Relaxed point defects in HgZn7Mg24O32 (P-42m)

Each is one defect in a periodic cell, named by the atoms that it adds and removes. Nearby atoms may have rearranged, and its site needn't be the most stable one. Unless it was free, the lattice is the bulk crystal's, which may come from another functional.

One O vacancy (Hg2Mg48O63Zn14, charge +2), loosely relaxed in r2SCAN:
127
Lattice="6.0063 6.0063 0 -6.0063 6.0063 0 0 0 17.0252" pbc="T T T"
O -4.437 4.438 0.037
O -1.606 4.397 0.03
O 1.607 4.399 0.03
O 4.437 4.438 0.028
O -4.431 7.576 0.028
O -1.606 7.611 0.03
O 1.608 7.612 0.029
O 4.439 7.571 0.038
Hg -6.005 6.005 0.2
O -0.003 2.942 2.108
Mg -4.363 4.363 2.144
O -3.062 6.002 2.109
O 3.061 6.006 2.109
Mg -4.36 7.65 2.12
Mg 4.363 7.646 2.145
O 0.003 9.066 2.109
Mg -1.641 10.37 2.118
O -3.001 3.003 2.24
Mg -1.503 4.501 2.16
Mg 1.502 4.501 2.169
Mg -1.503 7.508 2.169
Mg 1.506 7.511 2.16
O -3.001 9.01 2.235
O 0.001 6.006 2.289
O 4.56 4.56 4.14
O -4.562 7.449 4.141
O -1.458 1.462 4.211
O -4.542 4.545 4.21
O -1.512 4.494 4.228
O 1.511 7.517 4.228
Mg -3.002 3.001 4.308
Mg 0.005 2.993 4.28
O 1.517 4.495 4.259
Mg -3.014 6.009 4.281
Mg 0 6.005 4.316
Mg 3.017 6.007 4.281
O -1.512 7.52 4.259
Mg -3.004 9.007 4.299
Mg 0 9.023 4.281
Mg 0 12.01 4.472
O -3.001 3.002 6.34
O -3.001 9.008 6.329
Mg -1.507 1.507 6.417
O 0.008 2.982 6.373
Mg -4.497 4.497 6.417
Zn -1.496 4.506 6.411
Mg 1.503 4.503 6.388
O -6.005 6.005 6.42
O -3.02 6.011 6.374
O 0.002 6.005 6.353
O 3.024 5.998 6.374
Zn -4.488 7.519 6.443
Mg -1.5 7.506 6.387
Zn 1.502 7.504 6.411
O -0.005 9.027 6.373
Zn -1.513 10.495 6.444
O -1.505 1.506 8.472
Zn -2.999 3.002 8.54
Mg 0.002 3.005 8.52
O -4.496 4.497 8.472
O -1.499 4.504 8.534
O 1.508 4.499 8.458
Mg -2.998 6.006 8.52
Zn 0.004 6.005 8.52
Mg 3.003 6.005 8.521
O -4.498 7.511 8.549
O -1.502 7.51 8.458
O 1.504 7.508 8.534
Zn -3 9.008 8.543
Mg 0.002 9.006 8.52
O -1.503 10.506 8.55
Zn -6.003 6.005 8.55
Zn -1.5 1.503 10.626
O 0.002 3.003 10.624
Zn -4.498 4.501 10.626
Mg -1.501 4.502 10.632
Zn 1.509 4.5 10.62
O -3 6.006 10.624
O 0.003 6.005 10.644
O 3.005 6.007 10.624
Mg -4.502 7.508 10.639
Zn -1.501 7.51 10.62
Mg 1.506 7.51 10.632
O 0.003 9.009 10.624
Mg -1.499 10.51 10.64
O -3 3.001 10.661
O -6.003 6.005 10.663
O -3 9.008 10.663
Mg -3.002 3.002 12.725
Mg 0.001 3.002 12.725
O -1.506 4.499 12.738
Mg -6.005 6.006 12.73
Mg -3.002 6.005 12.726
Mg 0.001 6.005 12.691
Mg 3.004 6.006 12.726
O 1.508 7.513 12.738
Mg -3.002 9.009 12.724
Mg 0.002 9.009 12.725
O -1.5 1.5 12.79
O -4.505 4.505 12.79
O 1.508 4.498 12.773
O -4.505 7.506 12.752
O -1.506 7.513 12.773
O -1.499 10.512 12.752
O 0.001 6.005 14.71
O -3.003 3.002 14.819
Mg -1.514 4.491 14.818
Mg 1.515 4.491 14.83
Mg 4.505 4.504 14.835
O -6.006 6.005 14.825
Mg -4.504 7.507 14.835
Mg -1.514 7.52 14.83
Mg 1.515 7.52 14.817
O -3.002 9.009 14.816
Mg -1.502 1.502 14.851
O 0.001 3.005 14.918
Mg -4.503 4.504 14.851
O -3 6.006 14.918
O 3.001 6.006 14.918
O 0.001 9.007 14.919
Zn -3.002 3.001 16.921
Zn 3.005 3.004 16.915
Mg 0.001 3.013 17.008
Mg -2.99 6.003 17.009
Hg 0 6.004 16.98
Mg 2.992 6.006 17.009
Mg 0.001 8.996 17.009

One O vacancy (Hg2Mg48O63Zn14, charge +1, atomic moments summing to 0.7 μB), loosely relaxed in r2SCAN:
127
Lattice="6.0063 6.0063 0 -6.0063 6.0063 0 0 0 17.0252" pbc="T T T"
O -1.601 4.404 0.018
O 1.602 4.405 0.018
O -1.6 7.607 0.018
O 1.603 7.607 0.018
Hg -6.005 6.006 0.683
Mg -1.631 1.631 2.139
O -0.001 2.982 2.115
Mg -4.373 4.373 2.139
O -3.023 6.004 2.115
O 3.026 6.008 2.115
Mg -4.372 7.639 2.121
O 0.003 9.029 2.115
Mg -1.631 10.379 2.121
O -3.002 3.002 2.241
Mg -1.5 4.505 2.151
Mg 1.5 4.506 2.158
Mg -1.498 7.505 2.158
Mg 1.502 7.507 2.151
O -3.002 9.009 2.238
O 0.001 6.006 2.298
O -1.469 1.469 4.222
O -4.535 4.535 4.222
O -1.51 4.495 4.242
O -4.545 7.465 4.163
O 1.512 7.516 4.242
O -1.459 10.552 4.163
Mg -3.002 3.002 4.299
Mg 0.003 2.996 4.271
O 1.513 4.494 4.27
Mg -3.009 6.008 4.272
Mg 0.001 6.005 4.312
Mg 3.01 6.004 4.272
O -1.511 7.517 4.27
Mg -3.002 9.009 4.293
Mg -0.002 9.015 4.271
Mg -6.005 6.005 4.42
O -3.001 3.002 6.342
O -3.001 9.008 6.336
Mg -1.502 1.502 6.4
O 0.008 2.986 6.377
Mg -4.501 4.501 6.4
Zn -1.498 4.504 6.405
Mg 1.504 4.503 6.383
O -6.004 6.005 6.403
O -3.016 6.01 6.378
O 0.002 6.005 6.358
O 3.021 5.999 6.378
Zn -4.493 7.514 6.421
Mg -1.5 7.508 6.383
Zn 1.504 7.505 6.405
O -0.002 9.023 6.377
Zn -1.507 10.501 6.421
O -1.502 1.502 8.467
Zn -2.999 3.001 8.53
Mg 0.002 3.002 8.515
O -4.499 4.5 8.467
O -1.5 4.503 8.535
O 1.508 4.499 8.457
Zn -6.003 6.004 8.549
Mg -3.001 6.005 8.516
Zn 0.004 6.004 8.514
Mg 3.005 6.005 8.515
O -4.5 7.509 8.546
O -1.502 7.51 8.457
O 1.505 7.508 8.535
Zn -3 9.007 8.533
Mg 0.002 9.008 8.515
O -1.501 10.508 8.546
Zn -1.499 1.5 10.636
O 0.001 3.002 10.618
Zn -4.501 4.502 10.636
Mg -1.503 4.501 10.634
Zn 1.51 4.498 10.623
O -3.002 6.005 10.618
O 0.003 6.005 10.634
O 3.006 6.006 10.618
Mg -4.504 7.506 10.645
Zn -1.504 7.511 10.623
Mg 1.506 7.51 10.634
O 0.003 9.009 10.618
Mg -1.498 10.511 10.645
O -3 3.001 10.652
O -6.003 6.004 10.664
O -3 9.008 10.653
Mg -3.002 3.002 12.731
Mg 0.001 2.999 12.736
O -1.506 4.499 12.727
Mg -3.006 6.006 12.736
Mg 0.001 6.006 12.686
Mg 3.008 6.006 12.736
O -4.504 7.508 12.747
O 1.507 7.512 12.727
Mg -3.002 9.009 12.732
Mg 0.001 9.013 12.736
O -1.501 10.51 12.747
O -1.501 1.502 12.781
O -4.503 4.503 12.781
O 1.508 4.499 12.759
Mg -6.005 6.006 12.75
O -1.506 7.513 12.76
O 0.001 6.006 14.689
O -3.002 3.002 14.798
O 3.004 3.003 14.797
Mg -1.516 4.489 14.821
Mg 1.518 4.489 14.831
O -6.005 6.006 14.812
Mg -1.516 7.523 14.83
Mg 1.518 7.523 14.821
Mg -1.475 1.475 14.879
Mg 1.477 1.476 14.871
O 0.001 3.014 14.899
Mg -4.529 4.529 14.879
O -2.991 6.006 14.899
O 2.993 6.006 14.899
O 0.001 8.997 14.899
Mg -1.475 10.536 14.871
Zn -3.002 3.002 16.91
Zn 3.004 3.003 16.908
O -1.568 1.569 17.014
Mg 0.001 2.988 16.997
O -4.436 4.436 17.014
Mg -3.016 6.005 16.997
Hg 0.001 6.006 16.979
Mg 3.018 6.006 16.997
O -4.434 7.576 17.011
Mg 0.002 9.024 16.997
O -1.569 10.442 17.011

One Hg vacancy (HgMg48O64Zn14, charge -2), loosely relaxed in r2SCAN:
127
Lattice="6.0063 6.0063 0 -6.0063 6.0063 0 0 0 17.0252" pbc="T T T"
O -1.57 1.572 0
Mg 0.001 2.882 -0.001
Zn 3.004 3.003 -0.001
O -4.435 4.434 0
O -1.589 4.419 -0.001
Mg -3.123 6.006 0
Hg 0.001 6.006 0
Mg 3.125 6.006 -0.001
O 1.591 7.592 -0.002
Mg 0.001 9.13 -0.001
Mg -1.461 1.461 2.068
Mg 1.46 1.46 2.058
O 0 3.008 2.138
Mg -4.545 4.545 2.068
Mg -1.526 4.481 2.134
Mg 1.526 4.481 2.142
O -2.998 6.006 2.139
O 3 6.005 2.138
Mg -1.524 7.531 2.142
Mg 1.527 7.531 2.134
O 0.001 9.003 2.138
Mg -1.458 10.552 2.058
O -3.003 3.003 2.24
O -3.002 9.009 2.239
O 0.001 0 2.296
O 0.001 6.005 2.336
O -1.504 1.505 4.305
O 1.506 1.506 4.26
Mg -3.003 3.003 4.262
Mg 0 2.993 4.251
Mg 3.004 3.003 4.259
O -4.501 4.501 4.304
O -1.506 4.5 4.267
O 1.507 4.5 4.303
O 4.501 4.5 4.26
Mg -6.006 6.006 4.273
Mg -3.013 6.005 4.251
Mg 0.001 6.006 4.305
Mg 3.014 6.007 4.251
O -1.505 7.512 4.303
O 1.507 7.512 4.267
Mg 0.001 9.019 4.251
Mg -1.5 1.5 6.376
O -3.001 3.002 6.38
O 0.002 3.003 6.409
Mg -4.503 4.504 6.375
Zn -1.506 4.496 6.375
Mg 1.506 4.501 6.377
O -6.004 6.006 6.377
O -3 6.005 6.409
O 0.002 6.006 6.378
O 3.004 6.005 6.409
Zn -4.501 7.507 6.363
Mg -1.503 7.51 6.377
Zn 1.512 7.513 6.375
O -3.001 9.009 6.376
O 0.003 9.007 6.409
Zn -1.499 10.508 6.363
O -1.499 1.5 8.474
Zn -3 3.001 8.512
Mg 0.002 3.001 8.511
O -4.502 4.503 8.474
O 1.504 4.503 8.471
Zn -6.003 6.005 8.509
Mg -3.002 6.005 8.51
Zn 0.003 6.005 8.509
Mg 3.006 6.005 8.511
O -4.503 7.507 8.548
O -1.499 7.506 8.471
Zn -3 9.008 8.506
Mg 0.002 9.009 8.51
O -1.499 10.51 8.548
O -1.499 4.504 8.551
O 1.504 7.507 8.551
O -3.001 3.001 10.646
O 0.002 3.004 10.615
Mg -1.503 4.501 10.644
Zn 1.512 4.496 10.644
O -6.004 6.005 10.644
O -3.001 6.006 10.614
O 0.002 6.005 10.642
O 3.004 6.005 10.614
Mg -4.504 7.507 10.645
Zn -1.506 7.514 10.644
Mg 1.506 7.51 10.644
O -3.001 9.008 10.642
O 0.001 9.007 10.614
Mg -1.5 10.511 10.645
Zn -1.499 1.501 10.656
Zn -4.501 4.502 10.656
Mg 0.001 -0.001 12.748
O 1.506 1.505 12.718
O -1.505 4.5 12.719
O 4.502 4.501 12.718
Mg 0.001 6.006 12.714
O 1.506 7.512 12.719
O -1.505 1.505 12.762
Mg -3.003 3.003 12.761
Mg 0.001 2.993 12.772
Mg 3.004 3.003 12.759
O -4.5 4.5 12.761
O 1.507 4.499 12.755
Mg -3.013 6.007 12.771
Mg 3.014 6.005 12.771
O -1.506 7.512 12.755
Mg -0.001 9.02 12.771
O 0.001 -0.001 14.724
O 0 6.006 14.683
O -3.003 3.003 14.781
O 3.003 3.003 14.78
O 0 3.009 14.884
Mg -1.525 4.482 14.881
Mg 1.526 4.481 14.889
O -2.999 6.007 14.884
O 2.999 6.006 14.884
Mg -1.525 7.531 14.889
Mg 1.526 7.53 14.881
O 0.001 9.004 14.884
Mg -1.458 1.459 14.964
Mg 1.461 1.461 14.955
Mg -4.547 4.546 14.964
Mg -1.46 10.551 14.955
O 1.572 1.572 17.021
Zn -3.002 3.003 17.02
O 1.59 4.419 17.023
O -1.589 7.592 17.023
O -1.57 10.44 17.021

One Zn vacancy (Hg2Mg48O64Zn13, charge -2), loosely relaxed in r2SCAN:
127
Lattice="6.0063 6.0063 0 -6.0063 6.0063 0 0 0 17.0252" pbc="T T T"
Hg 0 -0.001 0.001
Mg 0 3.004 -0.001
Zn 3.003 3.003 0
O -4.411 4.411 0.001
O 1.594 4.413 0
Mg -3.002 6.005 0
Hg 0 6.006 0
Mg 3.001 6.006 -0.001
O -1.594 7.598 -0.001
O 4.41 7.601 0
O -0.001 3.005 2.113
O -3 6.007 2.114
O 3 6.006 2.113
O 0.001 9.007 2.111
Mg 1.521 1.52 2.172
O -3.003 3.002 2.221
O 3.003 3.002 2.224
Mg -4.486 4.487 2.189
Mg -1.517 4.489 2.176
Mg 1.517 4.489 2.193
Mg 4.485 4.485 2.174
Mg -1.516 7.523 2.193
Mg 1.516 7.522 2.176
Mg 4.486 7.525 2.188
O 0 0 2.302
O 0 6.005 2.319
O 1.509 1.51 4.22
O -1.505 4.502 4.233
O 4.496 4.495 4.221
O 1.504 7.509 4.233
O -1.509 1.507 4.267
Mg 0.003 2.991 4.314
Mg 3.003 3.003 4.319
O -4.495 4.496 4.268
O 1.503 4.502 4.28
Mg -3.014 6.011 4.314
Mg -0.001 6.005 4.33
Mg 3.015 6.002 4.314
O -1.503 7.511 4.28
Mg -0.002 9.021 4.313
Mg 3.004 9.007 4.304
Mg 0.001 12.011 4.3
O -3.003 3.003 6.319
O 3.003 3.002 6.337
O 0 6.005 6.344
O 6.005 6.005 6.261
Mg -1.465 1.465 6.443
O -0.001 3.002 6.394
Zn -1.517 4.487 6.424
Mg 1.514 4.492 6.408
O -3.004 6.002 6.394
O 3.004 6.007 6.394
Mg -1.514 7.518 6.408
Zn 1.519 7.523 6.424
O 0.002 9.007 6.392
Mg 1.464 10.545 6.444
Zn -4.563 7.448 6.502
Zn -1.443 10.566 6.503
O -1.594 1.594 8.477
O 1.594 1.594 8.549
Mg 0 2.944 8.51
O -1.475 4.53 8.547
O 1.476 4.53 8.477
Mg -3.063 6.005 8.51
Zn 0 6.005 8.509
Mg 3.063 6.005 8.51
O -1.475 7.48 8.477
O 1.475 7.479 8.548
Zn -3.004 9.007 8.503
Zn 3.002 9.009 8.517
Mg 0 9.067 8.508
O 1.593 10.417 8.477
O -1.595 10.415 8.551
Zn 4.564 7.446 10.523
Zn 1.446 10.565 10.524
Mg 1.465 1.464 10.579
O 0.001 3.002 10.628
Mg -1.513 4.492 10.613
Zn 1.517 4.487 10.597
Mg 4.541 4.54 10.581
O -3.003 6.008 10.629
O 3.003 6.003 10.628
Zn -1.519 7.522 10.597
Mg 1.513 7.519 10.614
O -0.004 9.007 10.626
O -3.003 3.002 10.686
O 3.002 3.002 10.702
O 0 6.005 10.679
O -6.004 6.003 10.763
Mg -3.002 3.002 12.703
Mg -0.004 2.991 12.707
Mg 3.003 3.003 12.715
O -1.504 4.502 12.741
Mg -3.015 6.002 12.708
Mg 0 6.007 12.692
Mg 3.015 6.009 12.707
O 1.504 7.51 12.742
Mg 0.004 9.02 12.706
Mg 0 12.011 12.722
O -1.51 1.509 12.803
O 1.509 1.509 12.755
O -4.496 4.495 12.804
O 1.504 4.502 12.788
O 4.497 4.496 12.757
O -1.505 7.51 12.788
O 0 6.006 14.702
O 6.006 6.005 14.719
Mg 1.519 1.518 14.835
O -3.003 3.003 14.796
O 3.003 3.003 14.798
Mg -1.517 4.489 14.829
Mg 1.516 4.49 14.846
Mg 4.486 4.486 14.837
Mg -1.517 7.522 14.846
Mg 1.517 7.522 14.829
O 0 3.005 14.909
Mg -4.485 4.485 14.852
O -3 6.006 14.909
O 3 6.005 14.908
Mg 4.485 7.526 14.851
O 0 9.006 14.907
Zn -3.003 3.003 17.019
O -1.594 4.413 17.021
O 4.411 4.411 17.022
O -4.41 7.601 17.021
O 1.594 7.598 17.021
Mg 0 9.007 17.023

One interstitial O atom (Hg2Mg48O65Zn14, charge -2), loosely relaxed in r2SCAN:
129
Lattice="6.0063 6.0063 0 -6.0063 6.0063 0 0 0 17.0252" pbc="T T T"
Hg -5.936 6.006 0.049
Hg -0.057 6.01 0.047
O -1.79 6.017 1.215
Mg 1.461 1.526 2.237
O -0.011 3.008 2.153
Mg 1.527 4.511 2.194
Mg 4.471 4.497 2.174
O 3.031 6.007 2.155
Mg 1.528 7.503 2.182
Mg 4.473 7.514 2.185
O -0.011 9.005 2.156
O 2.992 3.003 2.277
Mg -1.532 4.499 2.27
Mg -1.526 7.511 2.299
O 2.993 9.006 2.274
Mg 1.457 10.485 2.254
O 5.85 6.007 2.38
O 0.294 6.008 2.514
O -3.5 6.005 2.614
Mg -0.018 3.018 4.345
Mg 2.976 3.003 4.349
O -1.512 4.495 4.338
O 4.474 4.486 4.322
Mg 2.99 6.006 4.305
Mg 6.003 6.005 4.35
Mg -0.016 9 4.349
Mg 2.978 9.012 4.345
O 1.423 1.583 4.427
O 1.527 4.475 4.406
Mg -3.074 6.003 4.427
Mg 0.03 6.004 4.39
O -1.511 7.517 4.383
O 1.528 7.542 4.371
O 4.476 7.525 4.364
O 1.425 10.431 4.454
Zn 1.465 1.517 6.448
O -3.002 3.008 6.445
Zn -1.518 4.499 6.427
Mg 1.507 4.497 6.434
Zn 4.483 4.5 6.41
O -0.006 6.004 6.431
O 5.978 5.998 6.432
Mg -1.508 7.511 6.439
Zn 1.508 7.519 6.421
Mg 4.492 7.509 6.421
O -3 9.003 6.446
O -0.03 3.023 6.475
O -3.017 6.002 6.47
O 3 6.006 6.452
O -0.027 8.995 6.479
Mg 1.469 10.488 6.454
Zn -2.994 2.999 8.533
Mg -0.005 3.007 8.529
O 1.506 4.503 8.497
Mg -3.003 6.003 8.528
Zn 0.004 6 8.526
Mg 3.007 6.005 8.52
Zn 5.989 6 8.526
O -1.5 7.498 8.503
O 4.506 7.505 8.496
Zn -2.992 9.009 8.531
Mg -0.005 9.004 8.531
O 1.498 10.509 8.503
O 1.497 1.499 8.559
O -1.502 4.508 8.572
O 4.503 4.503 8.569
O 1.504 7.505 8.56
Zn -1.486 1.493 10.619
O -2.989 2.997 10.625
O 0.012 3.001 10.597
Zn -4.486 4.505 10.614
Mg -1.49 4.502 10.618
Zn 1.523 4.507 10.615
O -5.995 6.004 10.626
O -2.988 6.008 10.597
O 0.012 6.003 10.624
O 3.016 6.008 10.595
Mg -4.495 7.505 10.611
Zn -1.483 7.508 10.617
Mg 1.515 7.503 10.613
O -2.99 9.006 10.623
O 0.012 9.011 10.599
Mg -1.493 10.515 10.619
O -4.484 7.503 12.649
O -1.49 1.494 12.702
Mg 0.026 2.988 12.698
Mg 3.01 3.02 12.678
O -4.482 4.51 12.684
O -1.485 4.497 12.661
O 1.516 4.511 12.686
Mg -5.998 6.006 12.687
Mg -2.995 6.007 12.693
Mg 0.031 6.006 12.675
Mg 3.017 6.007 12.719
O -1.485 7.514 12.692
O 1.516 7.502 12.652
Mg 0.027 9.025 12.698
Mg 3.011 8.99 12.68
O -1.491 10.517 12.665
O 0.05 6.006 14.648
O 2.991 3.044 14.655
Mg -1.471 4.457 14.736
O -5.99 6.006 14.664
Mg -1.47 7.557 14.741
O 2.992 8.968 14.659
Mg -1.5 1.515 14.841
O 0.062 2.955 14.756
Mg -4.466 4.477 14.792
Mg 1.528 4.495 14.827
O -3.002 6.007 14.768
O 3.022 6.005 14.832
Mg -4.467 7.536 14.779
Mg 1.527 7.516 14.817
O 0.065 9.058 14.754
Mg -1.5 10.495 14.832
O -1.514 4.162 16.63
O -1.513 7.858 16.624
Mg -2.967 6.007 16.822
Zn -2.969 2.991 17.002
Mg 0.024 2.996 16.959
O -4.388 4.404 16.953
O 1.618 4.42 16.974
O 4.427 4.49 17.012
Mg 3.007 6.006 17.009
O 4.429 7.524 17.01
O -4.388 7.609 16.956
O 1.62 7.593 16.973
Zn -2.969 9.02 17.009
Mg 0.023 9.017 16.959

One interstitial O atom (Hg2Mg48O65Zn14, charge -1, atomic moments summing to 0.9 μB), loosely relaxed in r2SCAN:
129
Lattice="6.0063 6.0063 0 -6.0063 6.0063 0 0 0 17.0252" pbc="T T T"
Hg -5.969 6.005 0.031
Hg -0.099 6.008 0.089
O -2.046 6.015 1.386
O -0.007 3.003 2.142
O -0.008 9.005 2.143
Mg 1.449 1.561 2.211
Mg -1.479 4.432 2.25
Mg 1.546 4.503 2.18
Mg 4.473 4.506 2.171
O 3.028 6.005 2.151
Mg 1.547 7.509 2.169
Mg 4.474 7.504 2.183
Mg 1.444 10.448 2.227
O -3 3.007 2.257
Mg -1.476 7.575 2.282
O -3 9.002 2.26
O 0.245 6.006 2.421
O 5.88 6.006 2.359
O -3.538 6.004 2.611
O -1.52 1.52 4.341
Mg 2.981 3.002 4.339
O -1.505 4.502 4.299
Mg 3.005 6.006 4.309
Mg 6.003 6.004 4.348
O -1.503 7.512 4.348
O 1.524 7.527 4.321
Mg 2.984 9.012 4.336
O -1.521 10.49 4.3
O 1.437 1.569 4.393
Mg -0.008 3.015 4.352
O 1.523 4.489 4.36
Mg -3.043 6.004 4.441
Mg 0.031 6.005 4.355
Mg -0.003 9.003 4.357
O 1.441 10.446 4.422
Zn 1.474 1.52 6.442
O -2.997 3.007 6.421
Zn -1.5 4.499 6.422
Mg 1.509 4.504 6.42
Zn 4.494 4.5 6.414
O 0.001 6.007 6.406
O 3.005 6.006 6.435
O 5.987 6 6.42
Mg -1.497 7.513 6.429
Zn 1.514 7.511 6.414
Mg 4.498 7.509 6.417
O -2.997 9.007 6.423
Mg 1.481 10.494 6.444
O -0.019 3.021 6.458
O -3.005 6.004 6.464
O -0.013 8.995 6.462
O -1.498 1.499 8.489
Zn -2.99 3 8.528
Mg 0 3.006 8.527
O -4.502 4.503 8.498
O 1.51 4.503 8.487
Mg -2.997 6.005 8.529
Zn 0.015 6.003 8.521
Mg 3.01 6.005 8.52
Zn 5.999 6.002 8.527
O -1.493 7.501 8.493
Zn -2.99 9.01 8.527
Mg 0.002 9.006 8.53
O -1.494 4.509 8.56
O -4.503 7.508 8.555
O 1.51 7.506 8.553
O -1.499 10.51 8.561
Zn -1.49 1.497 10.616
O -2.988 2.997 10.632
O 0.012 3.002 10.604
Zn -4.487 4.502 10.616
Mg -1.489 4.503 10.617
Zn 1.521 4.505 10.615
O -5.996 6.004 10.632
O -2.989 6.009 10.606
O 0.014 6.003 10.626
O 3.016 6.008 10.605
Mg -4.495 7.508 10.615
Zn -1.483 7.509 10.614
Mg 1.514 7.504 10.617
O -2.99 9.007 10.63
O 0.012 9.011 10.606
Mg -1.494 10.513 10.62
O -1.494 1.496 12.72
Mg 0.02 2.993 12.7
Mg 3.01 3.017 12.689
O -4.486 4.505 12.706
O -1.49 4.497 12.678
O 1.516 4.507 12.714
Mg -6 6.006 12.682
Mg -2.995 6.006 12.698
Mg 0.025 6.005 12.672
Mg 3.012 6.006 12.719
O -4.488 7.507 12.67
O -1.489 7.514 12.71
O 1.515 7.505 12.68
Mg 0.021 9.019 12.7
Mg 3.011 8.993 12.691
O -1.495 10.515 12.685
O 3.002 3.03 14.7
O -5.99 6.005 14.671
O 0.035 6.006 14.658
O 3.002 8.981 14.702
Mg -1.505 1.51 14.833
O 0.05 2.957 14.788
Mg -4.474 4.476 14.79
Mg -1.466 4.464 14.753
Mg 1.52 4.502 14.841
O -3.003 6.006 14.785
Mg -4.473 7.535 14.776
Mg -1.466 7.549 14.759
Mg 1.518 7.51 14.832
O 0.049 9.055 14.786
Mg -1.506 10.502 14.824
O 3.018 6.006 14.852
O -1.491 4.251 16.704
O -1.489 7.764 16.698
Mg -2.996 6.007 16.804
Zn -2.968 3.006 16.993
Mg 0.033 2.997 16.953
O -4.386 4.414 16.976
O 1.605 4.419 16.995
O 4.421 4.454 17.012
Mg 2.99 6.005 17.011
O -4.387 7.597 16.978
O 1.605 7.592 16.996
O 4.423 7.557 17.009
Zn -2.968 9.003 16.995
Mg 0.032 9.015 16.953

One interstitial Mg atom (Hg2Mg49O64Zn14, charge +2), relaxed in r2SCAN:
129
Lattice="6.0063 6.0063 0 -6.0063 6.0063 0 0 0 17.0252" pbc="T T T"
Mg -1.501 1.538 2.123
Mg 1.539 1.542 2.128
O 0.021 3.026 2.095
Mg -4.472 4.508 2.123
Mg -1.494 4.51 2.118
Mg 1.532 4.511 2.129
Mg 4.501 4.505 2.11
O -2.983 6.025 2.093
O 3.017 6.023 2.088
Mg -1.496 7.537 2.131
Mg 1.531 7.537 2.115
O 0.015 9.027 2.088
O -2.987 3.023 2.186
O 3.021 3.023 2.193
O 0.018 0.022 2.27
O 0.02 6.021 2.286
Mg 0.015 0.026 4.217
O -1.498 1.533 4.223
O 1.532 1.539 4.231
Mg -2.992 3.033 4.204
Mg 0.023 3.032 4.208
Mg 3.028 3.03 4.22
O -4.486 4.517 4.228
O -1.485 4.519 4.226
O 4.517 4.518 4.206
Mg -2.982 6.024 4.199
Mg 3.02 6.016 4.194
O -1.488 7.527 4.246
O 1.528 7.524 4.213
Mg 0.014 9.018 4.196
O 1.529 4.522 4.266
Mg 0.02 6.018 4.26
Mg -1.553 1.59 6.23
O -5.959 6.05 6.219
O -2.992 3.026 6.288
Mg -4.474 4.512 6.259
Zn -1.489 4.536 6.314
Mg 1.532 4.527 6.332
O 0.025 6.024 6.346
O -3.006 6.056 6.336
Mg -1.504 7.501 6.291
Zn 1.545 7.504 6.274
Mg -4.433 7.567 6.261
O -2.988 9.021 6.347
O -0.003 9.011 6.319
Zn -1.488 10.511 6.271
O 0.04 2.989 6.373
O 3.057 6.019 6.365
Zn -0.077 0.448 8.052
O -4.381 4.462 8.276
Mg 0.004 8.78 8.296
O -1.552 1.584 8.427
Zn -2.976 3.023 8.42
O 1.564 4.513 8.446
Mg -2.97 6.013 8.435
O -1.518 7.515 8.442
O 1.506 1.505 8.487
Mg 0.026 3.109 8.469
O -1.463 4.543 8.514
Zn 0.036 5.994 8.461
Mg 3.01 6.033 8.469
O 1.519 7.493 8.507
Zn -2.981 9.023 8.462
O -1.402 10.572 8.559
Zn 0.322 10.805 9.533
Zn -1.483 1.53 10.644
Mg 1.513 1.532 10.619
O -2.915 2.96 10.622
O 0.038 3.041 10.579
Mg -1.406 4.528 10.6
Zn 1.489 4.536 10.62
O -3.003 6.007 10.581
O 2.987 6.021 10.602
O 0.002 6.071 10.616
Zn -1.498 7.519 10.614
Mg 1.533 7.518 10.607
O -2.991 8.983 10.614
O 0.081 9.118 10.572
Mg 4.282 4.5 10.75
O -0.036 0.127 10.758
Zn -4.054 4.426 11.038
O -1.505 4.517 12.686
O 1.519 4.52 12.723
O 4.497 4.508 12.729
Mg 0.022 6.034 12.697
O -4.472 7.525 12.717
O -1.479 7.544 12.719
O 1.528 7.552 12.696
Mg 0.006 0.032 12.764
O -1.482 1.516 12.774
Mg -2.917 2.945 12.823
Mg 0.028 3.019 12.751
Mg 2.996 3.002 12.753
Mg 2.999 6.033 12.779
Mg -2.946 6.078 12.826
Mg 0.008 9.024 12.785
O -4.483 4.52 12.865
O 0.015 0.015 14.716
O 0.014 6.027 14.67
O -2.975 3.011 14.801
O -2.989 9.022 14.768
Mg -1.489 1.525 14.89
Mg 1.531 1.541 14.867
O 0.018 3.026 14.872
Mg -4.465 4.502 14.91
Mg -1.489 4.511 14.858
Mg 1.529 4.506 14.857
Mg 4.497 4.501 14.861
O -2.973 6.034 14.889
O 3.012 6.023 14.875
Mg -1.492 7.548 14.881
Mg 1.527 7.535 14.863
O 0.014 9.021 14.884
O -1.577 1.609 17.003
O 1.61 1.61 16.997
Zn -2.982 3.02 17.016
Mg 0.02 3.023 17.009
Zn 3.017 3.02 17.011
O -4.391 4.429 17.003
O -1.57 4.436 16.996
O 1.609 4.43 16.992
O 4.427 4.43 16.991
Hg -5.989 6.022 17.015
Mg -2.981 6.029 17.013
Hg 0.019 6.023 17.001
Mg 3.016 6.019 17.005
O -1.576 7.618 17.003
O 1.607 7.613 16.996
Mg 0.014 9.023 17.011
